Relaxed structures from a DFT study of these cases:
- an O vacancy with added Se near the interface of amorphous SiO2 on amorphous InGaZnO4 (model 2)
- an O vacancy near the interface of amorphous SiO2 on amorphous InGaZnO4 (model 2)

They can include metastable forms and reference structures, such as a clean host or a free molecule. Learned potentials proposed many of the starting structures, and made any amorphous part.

A periodic cell (Ga20In20O149SeSi35Zn20, charge +1, net moment 1 μB), relaxed in r2SCAN:
245
Lattice="11 0 0 0 11 0 0 0 26.7144" pbc="T T T"
O 6.988 1.433 0.143
In 8.376 5.778 0.052
In 0.011 9.012 0.053
Zn 9.022 1.138 0.22
O 3.547 9.023 0.197
O 7.25 3.937 0.515
Zn 10.712 3.51 0.611
O 6.676 6.883 0.73
O 6.815 9.472 0.891
Zn 5.897 0.155 0.974
O 9.751 10.522 0.955
Ga 2.552 10.502 1.114
Zn 2.673 7.542 1.266
O 9.753 7.784 1.277
Zn 2.353 2.54 1.703
O 3.955 6.195 1.693
O 4.233 0.047 1.797
O 9.54 2.387 1.787
O 1.437 9.17 1.824
O 1.01 4.065 2.014
O 9.06 5.318 2.06
O 1.622 0.838 2.153
In 8.512 9.191 2.229
Zn 10.724 6.513 2.309
Zn 10.575 0.701 2.413
In 7.889 3.434 2.548
In 5.712 6.635 2.586
O 1.491 6.814 2.941
O 3.498 3.281 2.996
In 2.83 5.213 3.186
O 6.6 1.983 3.319
O 7.461 7.622 3.427
Ga 4.562 10.241 3.459
O 8.963 10.787 3.486
O 6.748 5.05 3.64
Ga 1.629 8.572 3.634
O 3.54 8.728 3.69
O 6.366 10.169 3.737
In 0.059 3.566 3.787
Ga 8.493 5.979 3.795
Zn 4.822 2.358 4.007
Zn 1.925 0.808 4.229
Ga 7.4 0.633 4.314
O 0.16 1.602 4.26
O 9.137 4.059 4.357
O 4.43 6.231 4.428
O 10.071 6.733 4.375
O 3.859 0.598 4.49
O 0.915 9.995 4.628
Zn 10.081 0.052 5.132
O 1.545 4.619 5.063
Zn 6.87 8.654 5.079
Ga 5.73 5.121 5.318
Ga 3.724 7.691 5.451
O 1.81 7.761 5.53
O 8.595 1.304 5.583
O 4.576 3.614 5.584
O 5.024 8.997 5.947
In 0.267 6.328 6.042
O 8.339 9.524 6.008
Ga 2.775 3.577 6.094
O 6.643 6.732 6.123
O 6.128 0.955 6.283
O 2.375 1.758 6.272
In 8.964 3.23 6.322
O 7.015 4.22 6.429
In 4.271 0.069 6.525
Ga 1.103 9.471 6.46
O 9.534 5.347 7.038
O 10.969 10.951 6.954
O 3.976 6.662 7.067
Zn 7.819 0.362 7.209
O 10.858 3.043 7.221
Ga 0.85 1.514 7.328
Zn 6.107 2.667 7.283
Ga 7.721 5.801 7.318
O 2.699 9.838 7.271
O 10.897 8.289 7.413
Zn 5.559 7.757 7.475
Ga 9.086 8.8 7.473
O 2.802 4.046 7.863
O 8.052 2.243 8.057
O 1.096 6.087 8.157
Ga 2.976 5.853 8.345
O 8.243 7.419 8.366
Zn 10.895 4.537 8.459
O 4.333 0.603 8.645
O 8.475 10.15 8.66
Zn 3.309 2.437 8.87
O 5.38 3.004 9.035
O 5.466 8.769 9.031
O 1.49 1.57 9.054
O 7.135 5.296 9.066
Ga 0.717 7.768 9.198
In 3.544 9.677 9.185
O 2.631 7.727 9.636
Ga 8.55 2.729 9.719
Zn 10.104 10.548 9.694
Ga 8.778 6.132 9.797
O 9.512 4.344 9.898
Ga 5.611 4.619 9.853
O 4.02 5.597 9.897
O 0.754 9.579 9.902
In 7.219 8.935 10.104
O 10.397 7.045 10.241
O 9.807 1.454 10.332
Ga 0.58 2.072 10.531
In 5.192 1.224 10.564
O 3.57 2.574 10.852
O 7.29 2.102 10.992
O 7.924 7.129 11.115
O 3.656 10.6 11.126
O 1.021 3.77 11.168
Ga 3.649 7.093 11.166
O 9.056 9.659 11.242
O 6.368 10.531 11.331
Ga 2.848 4.012 11.639
O 5.806 4.709 11.716
In 1.675 10.063 11.75
O 5.304 7.781 11.796
O 0.868 0.972 11.949
In 8.209 0.427 11.972
In 9.726 7.911 12.205
O 2.947 5.757 12.319
Zn 10.768 4.634 12.385
O 2.849 8.396 12.432
Zn 6.561 3.153 12.562
In 6.662 6.423 12.658
In 4.77 9.642 12.674
O 10.909 6.411 12.984
O 5.498 1.759 13.135
Se 8.412 4.371 13.226
Zn 1.544 7.237 13.345
O 0.388 9.13 13.331
O 2.978 3.435 13.459
In 1.658 1.876 13.598
O 8.133 7.581 13.712
O 8.607 0.058 13.897
O 2.214 10.895 13.945
O 0.062 3.308 13.959
In 3.566 5.188 14.306
O 5.405 10.515 14.405
O 5.394 6.223 14.452
Si 5.449 1.109 14.62
Si 1.033 9.988 14.587
O 2.309 6.614 15.153
Si 9.313 10.528 15.221
O 10.9 10.962 15.211
Si 8.369 7.676 15.308
O 4.03 1.616 15.364
O 6.705 1.73 15.525
O 9.335 8.936 15.518
Si 10.845 3.198 15.557
O 4.252 8.263 15.731
O 1.66 9.05 15.736
O 9.418 2.447 15.813
O 1.442 2.517 15.816
Si 5.456 7.183 15.799
O 9.076 6.395 15.986
O 6.891 7.856 15.979
Si 2.703 7.888 16.107
Si 3.051 2.503 16.265
O 3.727 4.046 16.267
Si 8.082 1.66 16.417
O 8.573 0.137 16.523
O 10.783 4.507 16.496
O 5.097 6.18 17.014
Si 9.671 5.495 17.187
Si 4.639 4.728 17.507
O 2.618 7.621 17.683
O 3.015 1.981 17.756
O 5.93 3.854 17.811
O 7.836 2.187 17.923
O 8.442 4.711 17.879
O 10.4 6.377 18.314
O 0.637 0.877 18.513
Si 7.398 3.635 18.478
O 3.658 4.813 18.753
Si 1.92 1.829 18.93
O 1.35 3.275 19.349
Si 2.607 7.976 19.261
O 9.799 9.828 19.363
O 3.003 9.515 19.543
Si 10.779 0.1 19.674
Si 10.846 6.66 19.848
O 1.151 7.6 19.823
O 2.82 1.136 20.077
O 7.309 3.725 20.082
O 3.667 7.07 20.062
Si 3.82 5.482 20.232
O 9.863 1.193 20.466
O 0.132 5.241 20.592
O 9.725 7.52 20.636
Si 2.517 10.637 20.613
Si 9.258 9.06 20.734
O 0.918 10.531 20.685
Si 1.249 4.076 20.761
O 5.299 5.257 20.76
O 2.665 4.79 21.12
O 7.665 9.106 21.063
Si 6.51 4.379 21.346
Si 9.336 0.659 21.918
O 0.955 2.926 21.854
O 7.717 0.586 22.033
O 9.791 10.059 21.951
O 3.141 10.498 22.061
O 5.839 3.216 22.238
O 7.444 5.361 22.187
Si 7.195 10.046 22.329
O 5.606 9.891 22.401
O 9.999 1.601 23.044
Si 4.354 10.627 23.095
Si 0.45 2.307 23.253
O 4.824 1.122 23.44
O 9.677 5.002 23.41
O 8.755 7.39 23.352
Si 8.278 5.836 23.491
Si 5.29 2.644 23.627
O 7.814 9.724 23.8
O 1.375 1.222 24.044
O 3.952 3.406 24.194
O 0.519 3.508 24.314
O 0.965 6.033 24.298
Si 8.854 8.624 24.4
Si 10.807 4.925 24.535
O 3.847 9.939 24.452
O 6.46 2.819 24.743
O 3.239 7.347 24.831
O 10.304 9.106 24.834
O 7.549 5.57 24.877
Si 2.076 6.38 25.42
O 5.592 8.343 25.442
Si 4.005 8.659 25.411
Si 1.218 1.256 25.675
Si 3.468 3.53 25.731
O 8.162 8.101 25.806
O 2.754 4.96 25.951
O 10.239 4.942 26.073
O 10.8 1.82 26.215
O 2.396 2.353 26.265
O 1.551 10.792 26.268
Si 6.373 2.893 26.363
Si 6.732 8.235 26.548
O 1.317 7.152 26.619
O 4.769 3.169 26.673

A periodic cell (Ga20In20O149SeSi35Zn20, charge +1, net moment 1 μB), relaxed in r2SCAN:
245
Lattice="11 0 0 0 11 0 0 0 26.7144" pbc="T T T"
In 10.985 9.031 0.04
In 8.424 5.829 0.107
Zn 9.013 1.158 0.217
O 6.979 1.482 0.169
O 3.522 9.039 0.168
O 7.227 3.989 0.549
Zn 10.723 3.512 0.591
O 6.714 6.933 0.748
O 6.767 9.502 0.9
Zn 5.875 0.195 0.957
O 9.727 10.535 0.967
Ga 2.53 10.513 1.089
Zn 2.653 7.556 1.237
O 9.711 7.781 1.251
Zn 2.346 2.537 1.707
O 3.941 6.222 1.684
O 4.21 0.063 1.777
O 9.543 2.41 1.79
O 1.418 9.176 1.805
O 1.016 4.074 2
O 1.603 0.839 2.147
O 9.081 5.324 2.094
In 8.473 9.211 2.224
Zn 10.703 6.556 2.327
Zn 10.553 0.707 2.416
In 7.877 3.438 2.555
In 5.703 6.655 2.571
O 1.472 6.831 2.941
O 3.481 3.294 3.004
In 2.808 5.226 3.164
O 6.587 1.994 3.33
O 7.449 7.637 3.438
Ga 4.541 10.252 3.432
O 8.928 10.792 3.505
O 6.732 5.066 3.628
Ga 1.614 8.592 3.618
In 0.025 3.577 3.748
O 3.52 8.741 3.689
O 6.337 10.175 3.744
Ga 8.476 5.988 3.81
Zn 4.808 2.369 4.001
Zn 1.899 0.82 4.225
O 0.139 1.619 4.246
Ga 7.358 0.643 4.353
O 9.121 4.067 4.371
O 4.405 6.239 4.42
O 10.042 6.765 4.394
O 3.834 0.609 4.465
O 0.9 10.003 4.614
Zn 10.068 0.08 5.123
O 1.512 4.625 5.054
Zn 6.852 8.673 5.086
Ga 5.711 5.133 5.299
Ga 3.699 7.7 5.444
O 1.78 7.774 5.536
O 8.586 1.315 5.601
O 4.564 3.619 5.596
In 0.248 6.326 6.038
O 4.995 9.004 5.956
Ga 2.744 3.584 6.079
O 6.622 6.744 6.109
O 8.28 9.566 6.064
O 6.118 0.967 6.222
O 2.355 1.765 6.271
In 8.969 3.222 6.338
O 7.018 4.237 6.394
In 4.253 0.069 6.484
Ga 1.074 9.467 6.45
O 10.945 10.943 6.928
O 9.527 5.314 7.029
O 3.937 6.684 7.063
Zn 7.79 0.385 7.225
Zn 6.076 2.699 7.202
O 10.841 2.989 7.287
Ga 7.719 5.807 7.281
O 2.659 9.873 7.271
Ga 0.856 1.469 7.373
O 10.864 8.305 7.444
Zn 5.544 7.743 7.468
Ga 9.066 8.863 7.518
O 2.767 4.078 7.845
O 7.998 2.264 8.083
O 1.039 6.09 8.162
Ga 2.926 5.885 8.339
O 8.264 7.411 8.329
Zn 10.882 4.517 8.442
O 4.374 0.602 8.574
O 8.371 10.152 8.728
Zn 3.288 2.484 8.842
O 5.377 3.07 8.961
O 7.061 5.36 9.037
O 5.422 8.747 9.025
O 1.593 1.466 9.065
Ga 0.62 7.77 9.213
In 3.532 9.68 9.154
O 2.521 7.759 9.618
Ga 8.562 2.697 9.75
Ga 8.628 6.203 9.779
O 9.443 4.409 9.928
Ga 5.564 4.657 9.865
O 3.999 5.663 9.88
Zn 9.85 10.642 9.933
O 0.396 9.484 10.062
O 9.932 1.555 10.175
In 7.078 9.048 10.183
O 10.371 6.897 10.314
In 5.264 1.314 10.354
Ga 0.667 2.046 10.526
O 3.689 2.628 10.814
O 1.076 3.844 10.873
O 7.305 2.101 11.04
O 3.454 10.561 11.045
O 7.858 7.23 11.132
Ga 3.548 7.076 11.167
O 6.085 10.614 11.317
Zn 10.723 5.092 11.442
O 8.757 9.819 11.45
Ga 2.786 3.929 11.664
O 5.861 4.777 11.723
In 1.523 10.08 11.717
O 5.179 7.846 11.811
O 0.939 1.064 12.023
O 2.873 5.705 12.325
In 9.613 8.049 12.257
In 7.666 0.385 12.448
O 2.656 8.309 12.397
Zn 6.724 3.31 12.526
In 6.581 6.559 12.7
In 4.428 9.658 12.69
O 10.726 6.332 12.912
Se 8.623 4.748 13.292
Zn 1.462 7.044 13.344
O 0.267 9.044 13.319
O 2.872 3.324 13.407
O 6.29 1.808 13.559
O 8.091 7.777 13.779
In 1.428 1.792 13.914
O 2.274 10.669 13.858
O 8.677 0.229 14.14
O 10.645 2.824 14.081
O 5.563 10.447 14.184
In 3.528 5.018 14.331
O 5.33 6.217 14.432
Si 1.057 9.84 14.535
Si 5.662 0.935 14.804
Si 9.707 3.609 15.05
O 2.237 6.444 15.152
O 0.069 10.947 15.167
O 4.22 1.502 15.273
Si 8.227 7.918 15.396
Si 9.467 10.707 15.4
O 4.094 8.216 15.647
O 8.429 2.869 15.702
O 1.502 8.843 15.704
O 9.213 9.14 15.723
O 1.813 2.479 15.78
Si 5.366 7.218 15.754
O 6.691 8.092 15.901
O 6.581 1.064 16.138
Si 2.596 7.74 16.094
Si 3.308 2.4 16.247
O 4.042 3.953 16.215
O 10.323 4.604 16.168
O 8.797 6.641 16.185
O 9.101 0.526 16.738
Si 7.968 1.664 16.701
O 5.156 6.215 16.998
Si 9.545 5.621 17.186
Si 4.756 4.741 17.502
O 2.591 7.548 17.676
O 3.295 1.944 17.779
O 6.038 3.929 17.955
O 8.477 4.831 18.094
O 7.892 2.228 18.205
O 10.543 6.379 18.195
O 0.812 0.81 18.441
Si 7.476 3.712 18.671
O 3.688 4.837 18.678
Si 2.083 1.793 18.846
Si 2.628 7.958 19.246
O 1.454 3.22 19.272
O 9.896 9.806 19.285
O 3.041 9.495 19.5
Si 10.89 0.081 19.583
Si 10.889 6.631 19.771
O 1.184 7.582 19.841
O 3.706 7.068 20.031
O 2.91 1.115 20.065
Si 3.837 5.475 20.173
O 7.41 3.795 20.269
O 9.961 1.179 20.358
O 0.152 5.186 20.479
O 9.734 7.485 20.529
Si 9.312 9.046 20.645
Si 2.576 10.624 20.582
Si 1.288 4.034 20.666
O 5.305 5.245 20.722
O 0.979 10.517 20.653
O 7.714 9.104 20.978
O 2.678 4.785 21.052
Si 6.491 4.442 21.436
Si 9.399 0.653 21.798
O 0.997 2.919 21.798
O 7.775 0.599 21.888
O 9.831 10.046 21.867
O 3.183 10.477 22.04
Si 7.245 10.074 22.226
O 5.807 3.261 22.286
O 7.315 5.486 22.313
O 5.655 9.928 22.326
O 10.034 1.586 22.948
Si 4.404 10.626 23.061
Si 0.468 2.308 23.189
O 9.614 5.024 23.416
O 8.784 7.444 23.373
O 4.859 1.12 23.451
Si 8.254 5.915 23.55
Si 5.274 2.653 23.657
O 7.843 9.794 23.717
O 1.383 1.244 24.026
O 3.918 3.388 24.215
O 0.48 3.512 24.251
O 0.931 6.038 24.281
Si 8.859 8.711 24.38
O 3.899 9.929 24.416
Si 10.774 4.924 24.509
O 6.439 2.869 24.776
O 3.205 7.357 24.814
O 10.309 9.194 24.822
O 7.566 5.675 24.961
Si 2.04 6.391 25.402
O 5.572 8.305 25.449
Si 3.995 8.657 25.389
Si 1.199 1.272 25.65
Si 3.44 3.545 25.746
O 8.153 8.241 25.794
O 2.722 4.977 25.946
O 10.24 4.933 26.062
O 10.776 1.83 26.191
O 1.532 10.81 26.25
O 2.365 2.37 26.273
Si 6.354 2.944 26.394
Si 6.728 8.27 26.541
O 1.285 7.166 26.604
O 4.742 3.202 26.699

A periodic cell (Ga20In20O149SeSi35Zn20, charge +2), relaxed in r2SCAN:
245
Lattice="11 0 0 0 11 0 0 0 26.7144" pbc="T T T"
O 4.734 3.195 -0.002
In 8.389 5.782 0.076
In 10.998 9.038 0.066
Zn 9.008 1.173 0.213
O 6.976 1.469 0.183
O 3.532 9.037 0.186
Zn 10.723 3.519 0.585
O 7.219 3.968 0.553
O 6.714 6.913 0.756
Zn 5.868 0.167 0.935
O 6.777 9.486 0.907
O 9.73 10.563 1.015
Ga 2.545 10.513 1.101
Zn 2.655 7.558 1.245
O 9.731 7.835 1.305
Zn 2.335 2.535 1.692
O 3.934 6.212 1.684
O 4.218 0.065 1.792
O 9.547 2.415 1.796
O 1.429 9.184 1.82
O 1.015 4.072 1.999
O 9.08 5.335 2.077
O 1.61 0.836 2.183
Zn 10.702 6.554 2.323
In 8.451 9.208 2.26
Zn 10.543 0.717 2.446
In 7.874 3.43 2.558
In 5.699 6.64 2.572
O 1.475 6.835 2.932
O 3.451 3.272 3.02
In 2.8 5.218 3.16
O 6.588 2 3.362
O 7.443 7.627 3.447
Ga 4.558 10.239 3.438
O 8.949 10.814 3.514
O 6.734 5.057 3.623
Ga 1.616 8.591 3.63
In 0.026 3.577 3.748
O 3.526 8.735 3.696
O 6.361 10.166 3.748
Ga 8.478 5.982 3.802
Zn 4.796 2.359 3.995
O 0.118 1.6 4.225
Zn 1.907 0.839 4.277
Ga 7.327 0.653 4.403
O 9.119 4.055 4.363
O 4.405 6.221 4.416
O 10.047 6.748 4.39
O 3.851 0.588 4.487
O 0.89 10.003 4.628
O 1.508 4.627 5.044
Zn 6.868 8.65 5.103
Zn 10.058 0.02 5.15
Ga 5.714 5.118 5.295
Ga 3.704 7.683 5.442
O 1.783 7.769 5.529
O 8.615 1.289 5.621
O 4.566 3.601 5.597
In 0.246 6.321 6.045
O 5.014 8.981 5.954
O 8.334 9.546 6.033
Ga 2.741 3.586 6.069
O 6.621 6.727 6.108
O 6.159 0.943 6.205
O 2.303 1.772 6.209
In 8.975 3.222 6.337
O 7.023 4.221 6.384
In 4.3 0.018 6.491
Ga 1.085 9.453 6.462
O 10.951 10.936 6.929
O 9.528 5.302 7.023
O 3.933 6.668 7.057
Zn 6.076 2.692 7.196
Zn 7.816 0.386 7.262
O 10.836 2.985 7.29
Ga 7.723 5.795 7.279
O 2.673 9.865 7.268
Ga 0.851 1.47 7.375
O 10.873 8.294 7.444
Zn 5.542 7.709 7.479
Ga 9.073 8.845 7.52
O 2.768 4.067 7.835
O 7.985 2.262 8.082
O 1.037 6.075 8.158
Ga 2.924 5.877 8.343
O 8.268 7.395 8.32
Zn 10.88 4.508 8.455
O 4.39 0.594 8.558
O 8.368 10.133 8.721
Zn 3.301 2.487 8.843
O 5.375 3.062 8.952
O 7.061 5.347 9.028
O 5.422 8.746 9.01
O 1.613 1.462 9.051
Ga 0.619 7.753 9.221
In 3.531 9.671 9.161
O 2.521 7.74 9.609
Ga 8.563 2.68 9.757
Ga 8.626 6.19 9.781
O 9.439 4.393 9.927
Ga 5.57 4.647 9.865
O 4.007 5.654 9.876
Zn 9.834 10.625 9.953
O 9.948 1.541 10.128
O 0.388 9.47 10.055
In 7.062 9.031 10.193
O 10.369 6.878 10.316
In 5.268 1.306 10.355
Ga 0.675 2.03 10.517
O 3.697 2.626 10.807
O 1.076 3.83 10.862
O 7.307 2.08 11.04
O 3.443 10.55 11.043
O 7.85 7.218 11.125
Ga 3.546 7.06 11.171
O 6.067 10.6 11.308
Zn 10.713 5.063 11.454
O 8.739 9.804 11.452
Ga 2.781 3.913 11.67
O 5.879 4.762 11.719
In 1.512 10.063 11.712
O 5.174 7.846 11.808
O 0.934 1.051 12.017
O 2.874 5.686 12.326
In 9.607 8.034 12.259
O 2.644 8.288 12.388
In 7.62 0.343 12.482
Zn 6.763 3.306 12.53
In 6.574 6.557 12.703
In 4.399 9.648 12.709
O 10.72 6.314 12.918
Se 8.628 4.753 13.279
O 0.264 9.032 13.31
O 2.877 3.299 13.405
Zn 1.458 7.021 13.351
O 6.277 1.822 13.56
O 8.082 7.776 13.772
O 2.29 10.639 13.841
In 1.421 1.776 13.912
O 8.716 0.269 14.121
O 10.671 2.872 14.055
O 5.601 10.459 14.15
In 3.526 4.992 14.344
O 5.327 6.201 14.425
Si 1.065 9.822 14.526
Si 5.667 0.939 14.811
Si 9.722 3.623 15.045
O 0.088 10.946 15.148
O 2.237 6.428 15.15
O 4.218 1.468 15.291
Si 8.223 7.922 15.391
Si 9.481 10.716 15.385
O 4.091 8.204 15.63
O 8.452 2.865 15.687
Si 5.363 7.203 15.748
O 1.497 8.823 15.693
O 9.205 9.152 15.694
O 1.811 2.452 15.777
O 6.684 8.084 15.891
O 6.601 1.066 16.129
Si 2.596 7.726 16.093
O 4.035 3.928 16.219
O 10.326 4.619 16.165
O 8.806 6.653 16.18
Si 3.302 2.375 16.259
O 9.122 0.529 16.728
Si 7.989 1.667 16.696
O 5.144 6.198 16.986
Si 9.543 5.63 17.188
Si 4.751 4.725 17.503
O 2.594 7.547 17.674
O 3.281 1.926 17.791
O 6.036 3.914 17.95
O 8.465 4.838 18.08
O 7.91 2.232 18.196
O 10.535 6.382 18.205
O 0.801 0.801 18.459
Si 7.477 3.711 18.665
O 3.685 4.826 18.679
Si 2.074 1.781 18.865
Si 2.626 7.954 19.247
O 1.45 3.212 19.283
O 9.881 9.801 19.308
O 3.037 9.491 19.505
Si 10.881 0.072 19.603
Si 10.886 6.629 19.78
O 1.183 7.579 19.84
O 3.705 7.061 20.028
O 2.9 1.105 20.085
Si 3.835 5.469 20.172
O 7.411 3.791 20.263
O 9.956 1.169 20.384
O 0.151 5.184 20.486
O 9.736 7.478 20.55
Si 2.568 10.61 20.595
Si 1.287 4.032 20.673
O 5.305 5.242 20.717
Si 9.308 9.037 20.668
O 0.971 10.502 20.669
O 7.711 9.091 21.008
O 2.679 4.781 21.056
Si 6.499 4.451 21.428
Si 9.397 0.644 21.824
O 0.995 2.921 21.812
O 7.774 0.588 21.927
O 9.826 10.035 21.896
O 3.172 10.452 22.055
O 5.824 3.281 22.302
O 7.335 5.508 22.281
O 5.65 9.921 22.35
Si 7.24 10.062 22.25
O 10.036 1.579 22.972
Si 4.395 10.626 23.068
Si 0.47 2.306 23.198
O 4.838 1.129 23.434
O 9.615 5.005 23.416
O 8.826 7.433 23.4
Si 8.262 5.909 23.533
Si 5.269 2.655 23.653
O 7.827 9.768 23.748
O 1.386 1.241 24.039
O 3.919 3.394 24.223
O 0.487 3.507 24.269
O 0.926 6.042 24.293
Si 8.861 8.703 24.401
O 3.906 9.944 24.443
Si 10.775 4.919 24.508
O 6.429 2.844 24.785
O 3.202 7.364 24.831
O 7.543 5.656 24.931
O 10.294 9.231 24.865
Si 2.037 6.394 25.41
Si 4 8.66 25.398
O 5.577 8.301 25.463
Si 1.197 1.272 25.657
Si 3.437 3.549 25.75
O 8.167 8.201 25.814
O 2.717 4.979 25.959
O 10.231 4.934 26.062
O 10.773 1.826 26.206
O 2.36 2.373 26.289
O 1.529 10.816 26.278
Si 6.34 2.925 26.398
Si 6.735 8.25 26.549
O 1.281 7.17 26.617

A periodic cell (Ga20In20O149SeSi35Zn20, charge +2), relaxed in r2SCAN:
245
Lattice="11 0 0 0 11 0 0 0 26.7144" pbc="T T T"
In 8.343 5.744 0.018
In 0.018 9.035 0.076
Zn 9.019 1.167 0.22
O 6.987 1.434 0.162
O 3.555 9.03 0.211
O 7.238 3.93 0.525
Zn 10.715 3.531 0.599
O 6.672 6.874 0.733
Zn 5.892 0.136 0.946
O 6.827 9.466 0.896
O 9.754 10.566 1.011
Ga 2.567 10.514 1.122
Zn 2.672 7.557 1.27
O 9.771 7.859 1.337
Zn 2.347 2.547 1.685
O 3.946 6.2 1.689
O 4.243 0.06 1.807
O 9.549 2.411 1.793
O 1.451 9.187 1.836
O 1.018 4.076 2.005
O 9.066 5.344 2.041
O 1.633 0.845 2.187
Zn 10.723 6.531 2.302
In 8.485 9.212 2.273
Zn 10.566 0.727 2.445
In 7.887 3.437 2.553
In 5.709 6.632 2.581
O 1.494 6.832 2.928
O 3.469 3.27 3.014
In 2.821 5.217 3.176
O 6.606 2.005 3.364
O 7.457 7.624 3.434
Ga 4.583 10.239 3.459
O 8.975 10.83 3.507
O 6.755 5.055 3.629
Ga 1.634 8.586 3.644
O 3.549 8.733 3.694
O 6.393 10.172 3.739
In 0.06 3.579 3.773
Ga 8.499 5.987 3.783
Zn 4.813 2.361 4.001
O 0.144 1.601 4.236
Zn 1.939 0.842 4.276
O 9.141 4.062 4.349
Ga 7.358 0.658 4.393
O 4.432 6.223 4.418
O 10.079 6.731 4.37
O 3.883 0.586 4.51
O 0.909 10.009 4.638
O 1.542 4.635 5.05
Zn 6.891 8.643 5.093
Zn 10.077 0.006 5.154
Ga 5.74 5.12 5.309
Ga 3.734 7.686 5.443
O 1.818 7.77 5.521
O 8.642 1.295 5.615
O 4.588 3.609 5.589
O 5.049 8.987 5.943
In 0.271 6.336 6.044
O 8.401 9.511 5.973
Ga 2.777 3.597 6.079
O 6.646 6.728 6.12
O 6.191 0.938 6.239
O 2.332 1.785 6.199
In 8.988 3.25 6.324
O 7.032 4.219 6.409
In 4.335 0.023 6.529
Ga 1.119 9.471 6.468
O 10.983 10.96 6.95
O 9.544 5.349 7.031
O 3.978 6.658 7.051
Zn 7.866 0.388 7.256
Ga 0.863 1.525 7.328
Zn 6.114 2.675 7.255
O 10.856 3.042 7.256
Ga 7.731 5.801 7.312
O 2.719 9.845 7.262
O 10.912 8.293 7.412
Zn 5.56 7.735 7.485
Ga 9.098 8.792 7.471
O 2.809 4.048 7.851
O 8.039 2.262 8.054
O 1.104 6.088 8.148
Ga 2.984 5.86 8.344
O 8.243 7.417 8.354
Zn 10.911 4.548 8.48
O 4.373 0.599 8.622
O 8.483 10.141 8.652
Zn 3.352 2.453 8.861
O 1.556 1.561 9.031
O 5.387 3.009 9.002
O 5.467 8.781 9.014
O 7.146 5.291 9.055
Ga 0.727 7.768 9.201
In 3.539 9.681 9.189
O 2.641 7.715 9.62
Ga 8.573 2.728 9.721
Zn 10.107 10.539 9.711
Ga 5.626 4.613 9.846
Ga 8.777 6.134 9.799
O 9.519 4.352 9.899
O 4.052 5.608 9.878
O 0.77 9.581 9.895
In 7.209 8.927 10.109
O 10.393 7.056 10.229
O 9.848 1.459 10.268
Ga 0.614 2.062 10.497
In 5.197 1.209 10.583
O 3.607 2.593 10.833
O 7.309 2.08 10.98
O 1.027 3.771 11.12
O 7.923 7.134 11.108
O 3.656 10.601 11.119
Ga 3.659 7.081 11.162
O 9.053 9.664 11.237
O 6.358 10.514 11.334
Ga 2.835 3.997 11.645
O 5.821 4.69 11.711
O 5.313 7.774 11.788
In 1.674 10.059 11.757
O 0.88 0.977 11.928
In 8.183 0.406 11.995
In 9.724 7.912 12.211
Zn 10.729 4.614 12.322
O 2.964 5.743 12.308
O 2.847 8.384 12.417
Zn 6.6 3.148 12.562
In 6.673 6.416 12.664
In 4.755 9.62 12.682
O 10.92 6.389 12.934
O 5.514 1.762 13.118
Se 8.422 4.382 13.228
Zn 1.546 7.215 13.342
O 0.379 9.108 13.322
O 2.946 3.42 13.451
In 1.621 1.86 13.613
O 8.142 7.588 13.707
O 8.595 0.045 13.908
O 0.025 3.307 13.944
O 2.196 10.874 13.928
In 3.562 5.168 14.309
O 5.388 6.212 14.437
O 5.391 10.522 14.391
Si 5.438 1.115 14.611
Si 1.018 9.968 14.584
O 2.302 6.602 15.141
Si 9.304 10.523 15.234
O 10.892 10.955 15.199
O 4.011 1.622 15.339
Si 8.365 7.675 15.31
O 6.69 1.725 15.521
Si 10.817 3.202 15.549
O 9.333 8.932 15.526
O 4.241 8.253 15.707
O 1.647 9.033 15.728
O 9.403 2.437 15.811
O 1.424 2.519 15.792
Si 5.447 7.174 15.786
O 9.07 6.394 15.984
O 6.88 7.853 15.961
Si 2.696 7.876 16.101
Si 3.033 2.498 16.257
O 3.711 4.039 16.263
Si 8.066 1.657 16.42
O 8.56 0.134 16.529
O 10.768 4.506 16.49
O 5.081 6.172 16.998
Si 9.657 5.492 17.189
Si 4.626 4.724 17.505
O 2.987 1.966 17.741
O 2.618 7.617 17.676
O 5.915 3.849 17.808
O 7.82 2.183 17.924
O 8.425 4.707 17.87
O 10.384 6.371 18.317
O 0.617 0.87 18.519
Si 7.383 3.633 18.476
O 3.647 4.81 18.75
Si 1.903 1.819 18.929
O 1.34 3.268 19.348
Si 2.598 7.971 19.257
O 9.783 9.823 19.381
O 2.993 9.509 19.544
Si 10.766 0.094 19.686
Si 10.836 6.655 19.85
O 1.14 7.595 19.813
O 2.81 1.129 20.071
O 7.3 3.725 20.079
O 3.656 7.066 20.06
Si 3.81 5.478 20.231
O 9.854 1.186 20.486
O 0.125 5.236 20.594
O 9.72 7.512 20.648
Si 2.508 10.632 20.613
O 0.909 10.526 20.693
Si 1.242 4.071 20.758
O 5.288 5.255 20.761
Si 9.251 9.052 20.751
O 2.658 4.783 21.12
O 7.659 9.094 21.089
Si 6.508 4.389 21.341
Si 9.333 0.65 21.938
O 0.949 2.924 21.858
O 9.784 10.049 21.974
O 7.714 0.577 22.065
O 3.133 10.5 22.064
O 7.45 5.385 22.162
O 5.852 3.232 22.254
Si 7.188 10.038 22.349
O 5.598 9.889 22.422
O 9.999 1.594 23.063
Si 4.344 10.633 23.098
Si 0.448 2.307 23.255
O 4.809 1.131 23.442
O 9.672 4.987 23.405
O 8.795 7.385 23.375
Si 8.281 5.837 23.473
Si 5.286 2.649 23.628
O 7.796 9.704 23.825
O 1.375 1.224 24.055
O 3.951 3.417 24.203
O 0.522 3.509 24.321
O 0.956 6.044 24.307
Si 8.855 8.623 24.416
Si 10.804 4.925 24.527
O 3.841 9.95 24.465
O 6.45 2.808 24.757
O 7.526 5.562 24.847
O 3.236 7.353 24.853
O 10.287 9.152 24.875
Si 2.067 6.387 25.43
Si 4.008 8.667 25.416
O 5.596 8.352 25.454
Si 1.213 1.264 25.679
Si 3.462 3.54 25.735
O 8.175 8.071 25.823
O 2.74 4.966 25.964
O 10.227 4.949 26.066
O 10.795 1.827 26.227
O 2.39 2.36 26.279
O 1.543 10.805 26.295
Si 6.358 2.887 26.371
O 1.308 7.164 26.632
Si 6.74 8.226 26.553
O 4.758 3.172 26.689
